Relaxed structures: amorphous Sc0.7Y0.3O0.91N0.39 on 4H-SiC

The learned potential PET-MAD made the insulator by melting and quenching. DFT then relaxed each cell, the stacks only partly.

A periodic stack with two interfaces, and hydrogen caps where the channel is cut (C120H24N20O48Sc31Si120Y13), relaxed in r2SCAN:
376
Lattice="9.2284 5.328 0 -9.2284 5.328 0 0 0 46.3665" pbc="T T T"
Si -1.533 2.647 0.01
Si 1.532 2.689 0.046
Si 3.066 5.323 0.045
Si -1.57 7.982 0.016
Si -6.161 5.317 0.053
Si 6.146 5.3 0.075
C 0.001 1.778 0.628
C 3.072 1.781 0.615
C -4.622 4.41 0.597
C -1.554 4.436 0.579
C 4.598 4.432 0.641
C 1.52 4.459 0.63
C -3.099 7.087 0.603
C -0.011 7.106 0.599
C 3.068 7.1 0.605
C 6.159 7.089 0.62
C -1.539 9.756 0.631
C 1.526 9.768 0.626
Si -3.076 1.776 2.511
Si 0 1.774 2.511
Si 3.079 1.777 2.51
Si -4.612 4.43 2.494
Si -1.541 4.441 2.49
Si 1.531 4.447 2.519
Si 4.612 4.436 2.523
Si -3.082 7.096 2.495
Si -0.002 7.102 2.498
Si 3.076 7.107 2.501
Si -1.534 9.765 2.515
Si 1.533 9.766 2.508
C -1.538 0.888 3.142
C 1.538 0.888 3.142
C -6.152 3.552 3.142
C -3.076 3.552 3.142
C 0 3.552 3.142
C 3.076 3.552 3.142
C 6.152 3.552 3.142
C -4.614 6.216 3.142
C -1.538 6.216 3.142
C 1.538 6.216 3.142
C 4.614 6.216 3.142
C 0 8.88 3.142
Si -1.538 0.888 5.036
Si 1.538 0.888 5.036
Si -6.152 3.552 5.036
Si -3.076 3.552 5.036
Si 0 3.552 5.036
Si 3.076 3.552 5.036
Si 6.152 3.552 5.036
Si -4.614 6.216 5.036
Si -1.538 6.216 5.036
Si 1.538 6.216 5.036
Si 4.614 6.216 5.036
Si 0 8.88 5.036
C -3.076 1.776 5.666
C 0 1.776 5.666
C 3.076 1.776 5.666
C -7.69 4.44 5.666
C -4.614 4.44 5.666
C -1.538 4.44 5.666
C 1.538 4.44 5.666
C 4.614 4.44 5.666
C 7.69 4.44 5.666
C -3.076 7.104 5.666
C 0 7.104 5.666
C 3.076 7.104 5.666
Si -3.076 1.776 7.554
Si 0 1.776 7.554
Si 3.076 1.776 7.554
Si -7.69 4.44 7.554
Si -4.614 4.44 7.554
Si -1.538 4.44 7.554
Si 1.538 4.44 7.554
Si 4.614 4.44 7.554
Si 7.69 4.44 7.554
Si -3.076 7.104 7.554
Si 0 7.104 7.554
Si 3.076 7.104 7.554
C 0 0 8.178
C -4.614 2.664 8.178
C -1.538 2.664 8.178
C 1.538 2.664 8.178
C 4.614 2.664 8.178
C -6.152 5.328 8.178
C -3.076 5.328 8.178
C 0 5.328 8.178
C 3.076 5.328 8.178
C 6.152 5.328 8.178
C -1.538 7.992 8.178
C 1.538 7.992 8.178
Si 0 0 10.071
Si -4.614 2.664 10.071
Si -1.538 2.664 10.071
Si 1.538 2.664 10.071
Si 4.614 2.664 10.071
Si -6.152 5.328 10.071
Si -3.076 5.328 10.071
Si 0 5.328 10.071
Si 3.076 5.328 10.071
Si 6.152 5.328 10.071
Si -1.538 7.992 10.071
Si 1.538 7.992 10.071
C -3.076 1.776 10.702
C 0 1.776 10.702
C 3.076 1.776 10.702
C -7.69 4.44 10.702
C -4.614 4.44 10.702
C -1.538 4.44 10.702
C 1.538 4.44 10.702
C 4.614 4.44 10.702
C 7.69 4.44 10.702
C -3.076 7.104 10.702
C 0 7.104 10.702
C 3.076 7.104 10.702
H -3.076 1.776 11.772
H 0 1.776 11.772
H 3.076 1.776 11.772
H -7.69 4.44 11.772
H -4.614 4.44 11.772
H -1.538 4.44 11.772
H 1.538 4.44 11.772
H 4.614 4.44 11.772
H 7.69 4.44 11.772
H -3.076 7.104 11.772
H 0 7.104 11.772
H 3.076 7.104 11.772
H -3.076 1.776 15.632
H 0 1.776 15.632
H 3.076 1.776 15.632
H -7.69 4.44 15.632
H -4.614 4.44 15.632
H -1.538 4.44 15.632
H 1.538 4.44 15.632
H 4.614 4.44 15.632
H 7.69 4.44 15.632
H -3.076 7.104 15.632
H 0 7.104 15.632
H 3.076 7.104 15.632
C -3.076 1.776 16.702
C 0 1.776 16.702
C 3.076 1.776 16.702
C -7.69 4.44 16.702
C -4.614 4.44 16.702
C -1.538 4.44 16.702
C 1.538 4.44 16.702
C 4.614 4.44 16.702
C 7.69 4.44 16.702
C -3.076 7.104 16.702
C 0 7.104 16.702
C 3.076 7.104 16.702
Si 0 0 17.333
Si -4.614 2.664 17.333
Si -1.538 2.664 17.333
Si 1.538 2.664 17.333
Si 4.614 2.664 17.333
Si -6.152 5.328 17.333
Si -3.076 5.328 17.333
Si 0 5.328 17.333
Si 3.076 5.328 17.333
Si 6.152 5.328 17.333
Si -1.538 7.992 17.333
Si 1.538 7.992 17.333
C 0 0 19.227
C -4.614 2.664 19.227
C -1.538 2.664 19.227
C 1.538 2.664 19.227
C 4.614 2.664 19.227
C -6.152 5.328 19.227
C -3.076 5.328 19.227
C 0 5.328 19.227
C 3.076 5.328 19.227
C 6.152 5.328 19.227
C -1.538 7.992 19.227
C 1.538 7.992 19.227
Si -3.076 1.776 19.85
Si 0 1.776 19.85
Si 3.076 1.776 19.85
Si -7.69 4.44 19.85
Si -4.614 4.44 19.85
Si -1.538 4.44 19.85
Si 1.538 4.44 19.85
Si 4.614 4.44 19.85
Si 7.69 4.44 19.85
Si -3.076 7.104 19.85
Si 0 7.104 19.85
Si 3.076 7.104 19.85
C -3.076 1.776 21.738
C 0 1.776 21.738
C 3.076 1.776 21.738
C -7.69 4.44 21.738
C -4.614 4.44 21.738
C -1.538 4.44 21.738
C 1.538 4.44 21.738
C 4.614 4.44 21.738
C 7.69 4.44 21.738
C -3.076 7.104 21.738
C 0 7.104 21.738
C 3.076 7.104 21.738
Si -1.538 0.888 22.369
Si 1.538 0.888 22.369
Si -6.152 3.552 22.369
Si -3.076 3.552 22.369
Si 0 3.552 22.369
Si 3.076 3.552 22.369
Si 6.152 3.552 22.369
Si -4.614 6.216 22.369
Si -1.538 6.216 22.369
Si 1.538 6.216 22.369
Si 4.614 6.216 22.369
Si 0 8.88 22.369
C -1.538 0.888 24.262
C 1.538 0.888 24.262
C -6.152 3.552 24.262
C -3.076 3.552 24.262
C 0 3.552 24.262
C 3.076 3.552 24.262
C 6.152 3.552 24.262
C -4.614 6.216 24.262
C -1.538 6.216 24.262
C 1.538 6.216 24.262
C 4.614 6.216 24.262
C 0 8.88 24.262
Si 0 1.787 24.878
Si 3.077 1.784 24.923
Si -7.68 4.436 24.866
Si -4.618 4.441 24.891
Si -1.538 4.44 24.881
Si 1.549 4.439 24.922
Si 4.626 4.443 24.937
Si 7.684 4.437 24.865
Si -3.077 7.098 24.877
Si 0.008 7.096 24.879
Si 3.074 7.099 24.911
Si 6.142 7.104 24.911
C -1.525 4.445 26.741
C 0.017 7.098 26.741
C -3.088 1.788 26.79
C -0.006 1.799 26.832
C 3.071 1.792 26.841
C -7.665 4.443 26.81
C -4.633 4.445 26.767
C 1.567 4.447 26.807
C -3.071 7.09 26.755
C 3.075 7.11 26.812
C -1.526 9.754 26.788
C 4.675 4.44 26.866
Si 0.01 0.005 27.082
Si -3.072 5.296 27.334
Si -1.514 7.945 27.337
Si -4.62 2.678 27.434
Si -1.582 2.703 27.403
Si 0.009 5.325 27.419
Si -4.587 7.966 27.418
Si 1.518 7.968 27.425
Si 3.121 5.334 27.452
Si -6.129 5.357 27.461
Si 1.533 2.707 27.568
Si 6.236 5.39 27.582
O -1.667 2.764 29.019
O -3.107 5.247 28.965
O 0.007 5.369 29.013
O -1.509 7.839 28.96
O -4.676 2.812 29.07
O 3.266 5.346 29.093
O -6.168 5.356 29.127
O -4.5 7.829 29.113
O 1.467 8.081 29.071
N 1.465 2.757 29.261
N 6.493 5.441 29.265
Sc -2.811 6.838 30.14
Sc -6.211 3.595 30.212
Sc 4.949 4.326 30.151
Sc -1.237 1.273 30.335
Sc 2.798 1.867 30.372
Sc -3.076 3.674 30.405
Y 1.555 4.816 30.409
Y -0.189 8.422 30.627
O -8.901 5.353 30.677
N 3.38 3.63 31.27
O -2.681 8.532 31.279
O -4.788 3.84 31.478
O -2.69 5.447 31.574
O 0.048 6.434 31.566
N -1.672 2.745 31.762
O 1.661 8.693 31.936
Sc -0.911 4.647 32.388
Sc -8.244 5.231 32.586
N -6.642 6.596 32.942
Y -4.581 5.382 33.014
Sc 3.07 3.535 33.237
N 1.233 4.646 33.223
Sc -2.68 8.819 33.254
N 8.109 5.111 33.358
Y 1.223 7.023 33.523
O 4.855 4.538 33.882
O -3.547 7.085 33.927
Y -1.829 1.861 34.025
O -1.404 4.236 34.274
N -0.752 7.697 34.346
O -4.447 4.107 34.682
O -7.652 4.458 34.685
Sc -0.386 9.551 35.044
Sc 2.105 1.25 35.077
O 0.119 1.913 35.134
Sc 0.531 3.964 35.077
Y -2.057 6.188 35.185
O 2.441 3.25 35.547
Sc -5.967 3.699 35.752
Y 4.476 5.462 35.809
N 2.72 6.956 35.827
O 6.399 6.569 36.02
O -0.103 5.189 36.653
N -6.148 5.723 36.782
O -0.834 9.932 36.993
O -2.617 6.808 37.215
O 4.708 3.806 37.411
Sc -1.602 1.483 37.721
Y 1.494 6.488 37.84
Y 2.347 2.989 37.874
Sc -2.569 9.124 37.896
Y -8.099 4.928 37.999
Sc -4.531 6.413 37.955
Sc -1.499 5.276 38.165
O 0.56 1.795 38.409
O -1.886 3.284 38.673
O 1.96 8.371 38.762
O 6.645 5.626 38.92
O 2.232 4.779 39.191
N -0.327 6.272 39.436
N -5.738 7.163 39.43
O -3.397 5.387 39.483
O -2.772 8.471 39.724
N 0.087 10.185 39.911
Sc -2.709 3.747 40.493
Y 4.436 3.682 40.485
Sc 0.824 1.292 40.587
Sc 0.742 4.983 40.748
Sc 7.473 4.82 40.798
Sc -1.923 6.921 40.782
Sc -5.104 5.795 40.912
Y 1.189 8.636 40.884
O -1.379 4.773 41.6
N -6.974 5.323 41.632
O -4.219 3.968 41.739
O -0.883 1.236 41.818
O -3.985 7.257 41.809
O 1.393 3.297 41.868
N -0.993 8.271 41.974
N 5.577 4.871 42.121
O 1.387 6.189 42.187
Sc -3.158 8.424 43.37
Y 1.64 1.002 43.544
Sc 1.59 4.491 43.593
Sc 4.572 6.014 43.636
Sc -4.787 4.258 43.702
Sc -1.63 4.38 43.676
Sc 7.649 6.149 43.675
Sc 0.021 7.334 43.658
N -3.169 5.217 44.541
N -0.04 0.094 44.605
N -0.032 5.342 44.55
N 4.655 7.797 44.559
O -1.519 2.605 44.69
O 4.65 2.757 44.691
O 3.08 5.264 44.727
O -1.609 7.973 44.73
O 1.496 8.029 44.702
O 1.563 2.817 44.763
O -6.155 5.324 44.764
O 6.118 5.251 44.767
Si 4.609 2.665 46.317
Si -3.112 5.317 46.262
Si -0.022 5.336 46.309
Si 9.222 5.325 46.309
Si 4.619 7.943 46.284
Si 1.537 8.007 46.333

A periodic stack with two interfaces, and hydrogen caps where the channel is cut (C120H24N20O48Sc31Si120Y13), relaxed in r2SCAN:
376
Lattice="9.2284 5.328 0 -9.2284 5.328 0 0 0 46.6939" pbc="T T T"
Si 3.034 5.307 0.012
Si 6.184 5.345 0.007
Si -1.624 8.022 0.001
Si 4.634 7.976 0.003
Si -6.148 5.295 0.072
Si -4.635 7.947 0.059
Si 1.552 8.021 0.427
C 0.006 1.727 0.502
C -3.058 1.781 0.596
C -4.607 4.41 0.641
C -1.522 4.434 0.582
C 1.521 4.408 0.578
C 4.613 4.441 0.592
C 7.682 4.444 0.636
C -6.171 7.081 0.617
C -0.013 7.117 0.579
C 3.084 7.088 0.635
C -7.685 4.456 0.724
C -3.093 7.078 0.658
Si -0.002 1.768 2.431
Si -3.061 1.782 2.49
Si 3.068 1.774 2.5
Si -4.603 4.437 2.515
Si -1.53 4.43 2.47
Si 1.528 4.418 2.474
Si 4.615 4.437 2.503
Si 7.685 4.45 2.507
Si -3.081 7.098 2.52
Si -0.007 7.102 2.542
Si -7.692 4.456 2.584
Si 3.085 7.099 2.565
C -1.538 0.888 3.142
C 1.538 0.888 3.142
C -6.152 3.552 3.142
C -3.076 3.552 3.142
C 0 3.552 3.142
C 3.076 3.552 3.142
C 6.152 3.552 3.142
C -4.614 6.216 3.142
C -1.538 6.216 3.142
C 1.538 6.216 3.142
C 4.614 6.216 3.142
C 0 8.88 3.142
Si -1.538 0.888 5.036
Si 1.538 0.888 5.036
Si -6.152 3.552 5.036
Si -3.076 3.552 5.036
Si 0 3.552 5.036
Si 3.076 3.552 5.036
Si 6.152 3.552 5.036
Si -4.614 6.216 5.036
Si -1.538 6.216 5.036
Si 1.538 6.216 5.036
Si 4.614 6.216 5.036
Si 0 8.88 5.036
C -3.076 1.776 5.666
C 0 1.776 5.666
C 3.076 1.776 5.666
C -7.69 4.44 5.666
C -4.614 4.44 5.666
C -1.538 4.44 5.666
C 1.538 4.44 5.666
C 4.614 4.44 5.666
C 7.69 4.44 5.666
C -3.076 7.104 5.666
C 0 7.104 5.666
C 3.076 7.104 5.666
Si -3.076 1.776 7.554
Si 0 1.776 7.554
Si 3.076 1.776 7.554
Si -7.69 4.44 7.554
Si -4.614 4.44 7.554
Si -1.538 4.44 7.554
Si 1.538 4.44 7.554
Si 4.614 4.44 7.554
Si 7.69 4.44 7.554
Si -3.076 7.104 7.554
Si 0 7.104 7.554
Si 3.076 7.104 7.554
C 0 0 8.178
C -4.614 2.664 8.178
C -1.538 2.664 8.178
C 1.538 2.664 8.178
C 4.614 2.664 8.178
C -6.152 5.328 8.178
C -3.076 5.328 8.178
C 0 5.328 8.178
C 3.076 5.328 8.178
C 6.152 5.328 8.178
C -1.538 7.992 8.178
C 1.538 7.992 8.178
Si 0 0 10.071
Si -4.614 2.664 10.071
Si -1.538 2.664 10.071
Si 1.538 2.664 10.071
Si 4.614 2.664 10.071
Si -6.152 5.328 10.071
Si -3.076 5.328 10.071
Si 0 5.328 10.071
Si 3.076 5.328 10.071
Si 6.152 5.328 10.071
Si -1.538 7.992 10.071
Si 1.538 7.992 10.071
C -3.076 1.776 10.702
C 0 1.776 10.702
C 3.076 1.776 10.702
C -7.69 4.44 10.702
C -4.614 4.44 10.702
C -1.538 4.44 10.702
C 1.538 4.44 10.702
C 4.614 4.44 10.702
C 7.69 4.44 10.702
C -3.076 7.104 10.702
C 0 7.104 10.702
C 3.076 7.104 10.702
H -3.076 1.776 11.772
H 0 1.776 11.772
H 3.076 1.776 11.772
H -7.69 4.44 11.772
H -4.614 4.44 11.772
H -1.538 4.44 11.772
H 1.538 4.44 11.772
H 4.614 4.44 11.772
H 7.69 4.44 11.772
H -3.076 7.104 11.772
H 0 7.104 11.772
H 3.076 7.104 11.772
H -3.076 1.776 15.632
H 0 1.776 15.632
H 3.076 1.776 15.632
H -7.69 4.44 15.632
H -4.614 4.44 15.632
H -1.538 4.44 15.632
H 1.538 4.44 15.632
H 4.614 4.44 15.632
H 7.69 4.44 15.632
H -3.076 7.104 15.632
H 0 7.104 15.632
H 3.076 7.104 15.632
C -3.076 1.776 16.702
C 0 1.776 16.702
C 3.076 1.776 16.702
C -7.69 4.44 16.702
C -4.614 4.44 16.702
C -1.538 4.44 16.702
C 1.538 4.44 16.702
C 4.614 4.44 16.702
C 7.69 4.44 16.702
C -3.076 7.104 16.702
C 0 7.104 16.702
C 3.076 7.104 16.702
Si 0 0 17.333
Si -4.614 2.664 17.333
Si -1.538 2.664 17.333
Si 1.538 2.664 17.333
Si 4.614 2.664 17.333
Si -6.152 5.328 17.333
Si -3.076 5.328 17.333
Si 0 5.328 17.333
Si 3.076 5.328 17.333
Si 6.152 5.328 17.333
Si -1.538 7.992 17.333
Si 1.538 7.992 17.333
C 0 0 19.227
C -4.614 2.664 19.227
C -1.538 2.664 19.227
C 1.538 2.664 19.227
C 4.614 2.664 19.227
C -6.152 5.328 19.227
C -3.076 5.328 19.227
C 0 5.328 19.227
C 3.076 5.328 19.227
C 6.152 5.328 19.227
C -1.538 7.992 19.227
C 1.538 7.992 19.227
Si -3.076 1.776 19.85
Si 0 1.776 19.85
Si 3.076 1.776 19.85
Si -7.69 4.44 19.85
Si -4.614 4.44 19.85
Si -1.538 4.44 19.85
Si 1.538 4.44 19.85
Si 4.614 4.44 19.85
Si 7.69 4.44 19.85
Si -3.076 7.104 19.85
Si 0 7.104 19.85
Si 3.076 7.104 19.85
C -3.076 1.776 21.738
C 0 1.776 21.738
C 3.076 1.776 21.738
C -7.69 4.44 21.738
C -4.614 4.44 21.738
C -1.538 4.44 21.738
C 1.538 4.44 21.738
C 4.614 4.44 21.738
C 7.69 4.44 21.738
C -3.076 7.104 21.738
C 0 7.104 21.738
C 3.076 7.104 21.738
Si -1.538 0.888 22.369
Si 1.538 0.888 22.369
Si -6.152 3.552 22.369
Si -3.076 3.552 22.369
Si 0 3.552 22.369
Si 3.076 3.552 22.369
Si 6.152 3.552 22.369
Si -4.614 6.216 22.369
Si -1.538 6.216 22.369
Si 1.538 6.216 22.369
Si 4.614 6.216 22.369
Si 0 8.88 22.369
C -1.538 0.888 24.262
C 1.538 0.888 24.262
C -6.152 3.552 24.262
C -3.076 3.552 24.262
C 0 3.552 24.262
C 3.076 3.552 24.262
C 6.152 3.552 24.262
C -4.614 6.216 24.262
C -1.538 6.216 24.262
C 1.538 6.216 24.262
C 4.614 6.216 24.262
C 0 8.88 24.262
Si -3.075 1.784 24.891
Si -0.001 1.772 24.868
Si -4.62 4.443 24.924
Si -1.539 4.443 24.902
Si 1.543 4.443 24.866
Si 4.615 4.439 24.892
Si 7.686 4.437 24.887
Si -6.151 7.101 24.882
Si -3.075 7.103 24.901
Si -0.002 7.104 24.904
Si 3.068 7.105 24.919
Si 1.537 9.763 24.903
C 0 1.768 26.736
C 1.555 4.449 26.736
C -3.071 1.805 26.778
C 3.068 1.783 26.764
C -1.531 4.447 26.793
C 4.616 4.445 26.786
C 7.674 4.44 26.778
C -3.085 7.109 26.782
C -0.014 7.1 26.8
C 3.054 7.106 26.848
C 1.517 9.764 26.802
C -4.642 4.452 26.858
Si 1.522 2.682 27.308
Si -1.498 2.675 27.397
Si 4.609 2.662 27.396
Si 0.029 5.31 27.372
Si 3.081 5.309 27.412
Si 9.2 5.331 27.366
Si -6.21 5.356 27.431
Si 6.151 5.356 27.382
Si -1.559 7.992 27.41
Si 4.61 7.988 27.424
Si -3.07 5.343 27.493
Si 1.484 8.001 27.52
O 1.434 2.74 28.944
O -1.382 2.62 29.028
O 4.57 2.653 29.04
O 0.194 5.229 29.024
O 9.19 5.331 29.027
O 6.136 5.463 29.014
O 3.08 5.252 29.095
O -6.388 5.551 29.109
O 4.625 7.855 29.096
O -1.497 8.014 29.069
N -3.044 5.414 29.178
N 1.373 8.032 29.256
Sc 1.275 1.109 30.122
Sc -2.847 2.052 30.12
Sc 2.959 7.261 30.156
Y -4.634 6.136 30.332
Y -1.297 6.059 30.302
Sc -0.139 8.97 30.272
Sc 1.524 4.287 30.353
Y 4.973 4.343 30.477
O 2.066 2.54 31.35
O -2.981 3.574 31.629
O 2.748 5.602 31.577
O -8.645 5.139 31.727
N 6.251 5.896 31.717
O 3.347 8.559 31.682
O -0.865 7.684 31.785
N -4.004 7.784 31.833
O -0.069 4.777 31.873
Sc -7.065 4.234 32.886
Y 4.974 7.372 32.921
Sc -1.7 4.046 32.979
Sc 7.906 5.747 32.965
Y 3.332 2.627 33.094
Sc -2.442 7.887 33.15
Y 1.322 5.894 33.324
O -6.075 5.862 33.708
N -1.778 2.255 33.87
O -2.443 5.864 34.124
O 2.257 4.189 34.216
N 1.911 7.994 34.164
N -1.273 9.384 34.29
O -4.37 3.686 34.663
O 5.132 2.979 34.753
Sc -4.399 5.646 34.84
N 4.746 6.316 34.957
Sc 0.303 8.271 35.42
Sc -2.841 2.392 35.634
O 0.147 6.179 35.569
Y 3.745 4.58 35.693
Sc 3.44 7.809 35.748
Sc 6.73 4.204 35.897
Sc -1.82 5.993 36.133
O 7.238 6.186 36.749
O -3.8 5.846 36.753
O -1.672 4.048 36.951
N -1.496 8.041 37.019
O 1.579 8.609 37.014
O 2.761 5.917 37.284
N -4.397 2.654 37.353
O 5.077 4.229 37.553
Sc 0.802 5.75 37.607
Y -0.462 2.171 38.012
O 1.164 3.821 38.244
Sc 5.724 6.281 38.151
Sc -3.43 4.336 38.26
Sc -0.085 8.828 38.429
Sc -3.076 7.878 38.715
O 0.147 0.209 38.926
Y 3.022 7.886 38.857
Y 3.189 4.316 38.975
N 0.745 7.054 39.223
N -2.112 1.934 39.451
O -2.687 6.043 39.513
O 4.338 6.077 39.807
O -1.852 9.089 39.842
O 4.563 3.005 39.949
N -4.678 3.851 39.892
Sc 8.13 5.641 40.532
Sc -3.607 2.313 40.87
Y -0.718 6.561 41.063
Sc 5.192 4.393 41.325
Sc -4.041 5.3 41.252
O 6.372 5.99 42.003
O -0.05 4.787 42.136
O -0.109 0.291 42.234
O -2.468 6.108 42.339
O 3.561 4.587 42.452
N -3.406 3.519 42.555
O -5.46 5.683 42.619
O -0.221 8.048 42.644
O 6.006 3.558 42.889
Sc -1.293 9.768 43.496
Y 1.549 4.426 43.59
Sc -1.6 4.518 43.599
Y -7.609 6.037 43.643
Sc -3.031 1.893 43.855
Sc -3.123 7.12 43.937
Sc -4.726 4.393 44.023
Sc 4.584 4.379 44.182
Sc 0.173 7.551 44.475
N 1.631 2.596 44.786
N -1.567 2.749 44.81
N -3.162 5.317 44.95
N 0.026 5.514 44.88
N 0.181 10.104 44.932
O 6.194 5.382 45.004
O 4.591 7.903 45.047
N -1.66 8.044 45
O 3.058 5.38 45.065
O -4.618 7.968 45.105
O -6.249 5.105 45.157
Si 1.539 2.618 46.487
Si -1.503 2.67 46.514
Si -3.071 5.304 46.647
Si -0.001 5.306 46.578
Si 0.015 10.556 46.575
